Relaxed structures from a DFT study of SiCl4 adsorbed on amorphous SiO2 with 4.1 F per nm²

They can include metastable forms and reference structures, such as a clean host or a free molecule. Learned potentials proposed many of the starting structures, and made any amorphous part.

A slab (Cl4F6H6O54Si30), relaxed in r2SCAN+rVV10 with the first 34 atoms held:
100
Lattice="12.0481 0 0 -0.1842 12.0409 0 0 0 31" pbc="T T F"
H 6.495 8.504 5
H 1.397 2.37 5.221
H 5.891 4.253 5.189
H 11.44 11.547 5.236
O 0.269 11.591 5.618
O 0.771 2.226 5.933
O 8.161 3.645 6.092
H 10.633 4.226 6.212
Si 6.606 3.958 6.436
Si 6.571 8.685 6.449
Si 0.771 0.764 6.654
O 7.192 10.182 6.744
H 2.94 4.14 6.884
Si 9.444 3.98 7.027
O 5.941 2.668 7.147
O 7.549 7.546 7.092
O 5.076 8.57 7.086
O 2.237 0.405 7.21
O 6.488 5.182 7.481
O 9.145 0.083 7.704
O 11.695 0.874 7.784
O 9.067 5.368 7.81
O 3.884 10.753 7.875
O 9.703 2.679 7.951
Si 7.654 6.183 7.968
Si 7.948 10.878 8
Si 3.326 0.06 8.346
Si 10.2 1.178 8.301
Si 4.285 9.267 8.312
O 8.806 9.659 8.647
O 2.967 8.441 8.835
O 6.863 11.426 9.101
O 5.329 9.28 9.562
O 2.308 11.819 9.685
Si 3.013 4.297 8.329
O 3.006 5.891 8.473
O 4.47 1.164 8.659
Si 5.359 2.515 8.661
O 4.384 3.749 8.989
O 1.804 3.586 9.141
O 7.304 6.458 9.517
Si 2.843 7.026 9.579
O 6.538 2.622 9.782
O 10.351 1.097 9.902
Si 9.18 9.478 10.223
O 1.396 6.805 10.283
O 11.739 3.28 10.549
O 10.66 10.017 10.5
O 4.122 7.04 10.591
O 9.053 3.186 10.744
Si 1.308 3.315 10.663
O 9.002 7.962 10.739
Si 7.103 11.498 10.709
Si 10.462 2.368 10.909
Si 4.967 8.4 10.923
O 7.966 0.87 11.049
Si 7.622 2.445 10.97
Si 7.657 7.082 10.956
Si 2 0.291 11.133
O 8.143 10.347 11.1
O 1.965 1.924 11.205
O 0.312 11.82 11.344
O 6.402 7.954 11.523
O 1.706 4.586 11.618
Si 1.173 6.122 11.743
O 5.849 11.371 11.732
Si 11.412 10.61 11.8
O 4 9.269 11.88
O 7.97 5.921 12.028
O 0.238 9.362 12.338
O 2.735 11.614 12.26
O 10.719 1.836 12.402
O 11.707 6.102 12.354
O 7.123 2.815 12.468
O 1.923 7.188 12.726
O 10.361 11.256 12.871
Si 3.353 10.285 12.965
Si 1.136 8.481 13.362
Si 5.892 11.399 13.375
Si 10.265 0.71 13.456
Cl 4.431 4.195 13.469
Si 8.53 5.688 13.509
F 9.189 4.256 13.58
O 8.741 1.05 13.85
Si 7.384 1.929 13.814
O 6.186 0.857 13.933
Si 11.282 6.504 13.886
O 9.687 6.742 13.906
O 2.273 9.495 13.888
F 7.112 10.534 13.859
O 4.537 10.764 13.942
O 0.057 7.814 14.385
F 7.365 5.778 14.544
Cl 1.69 2.733 14.608
F 11.144 0.856 14.749
F 11.625 5.309 14.847
F 7.327 2.885 15.049
Si 3.297 3.854 15.113
Cl 2.688 5.634 15.859
Cl 4.381 2.873 16.502

A slab (Cl4F6H6O54Si30), relaxed in r2SCAN+rVV10 with the first 34 atoms held:
100
Lattice="12.0481 0 0 -0.1842 12.0409 0 0 0 31" pbc="T T F"
H 6.495 8.504 5
H 1.397 2.37 5.221
H 5.891 4.253 5.189
H 11.44 11.547 5.236
O 0.269 11.591 5.618
O 0.771 2.226 5.933
O 8.161 3.645 6.092
H 10.633 4.226 6.212
Si 6.606 3.958 6.436
Si 6.571 8.685 6.449
Si 0.771 0.764 6.654
O 7.192 10.182 6.744
H 2.94 4.14 6.884
Si 9.444 3.98 7.027
O 5.941 2.668 7.147
O 7.549 7.546 7.092
O 5.076 8.57 7.086
O 2.237 0.405 7.21
O 6.488 5.182 7.481
O 9.145 0.083 7.704
O 11.695 0.874 7.784
O 9.067 5.368 7.81
O 3.884 10.753 7.875
O 9.703 2.679 7.951
Si 7.654 6.183 7.968
Si 7.948 10.878 8
Si 3.326 0.06 8.346
Si 10.2 1.178 8.301
Si 4.285 9.267 8.312
O 8.806 9.659 8.647
O 2.967 8.441 8.835
O 6.863 11.426 9.101
O 5.329 9.28 9.562
O 2.308 11.819 9.685
Si 3.013 4.297 8.329
O 3.01 5.892 8.472
O 4.471 1.164 8.659
Si 5.36 2.515 8.661
O 4.383 3.748 8.989
O 1.803 3.589 9.142
O 7.304 6.458 9.518
Si 2.844 7.025 9.579
O 6.539 2.622 9.782
O 10.351 1.097 9.902
Si 9.18 9.478 10.223
O 1.396 6.803 10.281
O 10.661 10.018 10.499
O 11.739 3.279 10.55
O 4.121 7.04 10.592
O 9.054 3.186 10.743
Si 1.308 3.316 10.663
O 9.003 7.962 10.738
Si 7.103 11.497 10.709
Si 10.463 2.368 10.909
Si 4.968 8.401 10.923
O 7.966 0.87 11.047
Si 7.623 2.445 10.969
Si 7.658 7.082 10.956
Si 2 0.292 11.133
O 8.143 10.347 11.1
O 1.967 1.924 11.204
O 0.312 11.822 11.343
O 6.403 7.954 11.522
O 1.705 4.586 11.62
Si 1.172 6.122 11.742
O 5.849 11.371 11.732
Si 11.413 10.611 11.798
O 4.002 9.269 11.88
O 7.971 5.921 12.027
O 0.24 9.363 12.336
O 2.734 11.614 12.26
O 10.718 1.835 12.403
O 11.706 6.104 12.352
O 7.125 2.815 12.468
O 1.923 7.188 12.725
O 10.362 11.255 12.87
Si 3.353 10.285 12.965
Si 1.136 8.481 13.36
Si 5.892 11.399 13.376
Si 10.263 0.708 13.455
Cl 4.424 4.129 13.458
Si 8.531 5.686 13.509
F 9.191 4.255 13.578
O 8.739 1.046 13.847
Si 7.383 1.928 13.813
O 6.185 0.857 13.933
Si 11.282 6.504 13.885
O 9.686 6.741 13.907
O 2.273 9.495 13.888
F 7.111 10.533 13.86
O 4.536 10.765 13.942
O 0.057 7.815 14.384
F 7.364 5.773 14.543
Cl 1.66 2.72 14.61
F 11.139 0.854 14.751
F 11.627 5.31 14.845
F 7.329 2.884 15.049
Si 3.284 3.82 15.105
Cl 2.702 5.615 15.837
Cl 4.354 2.834 16.501
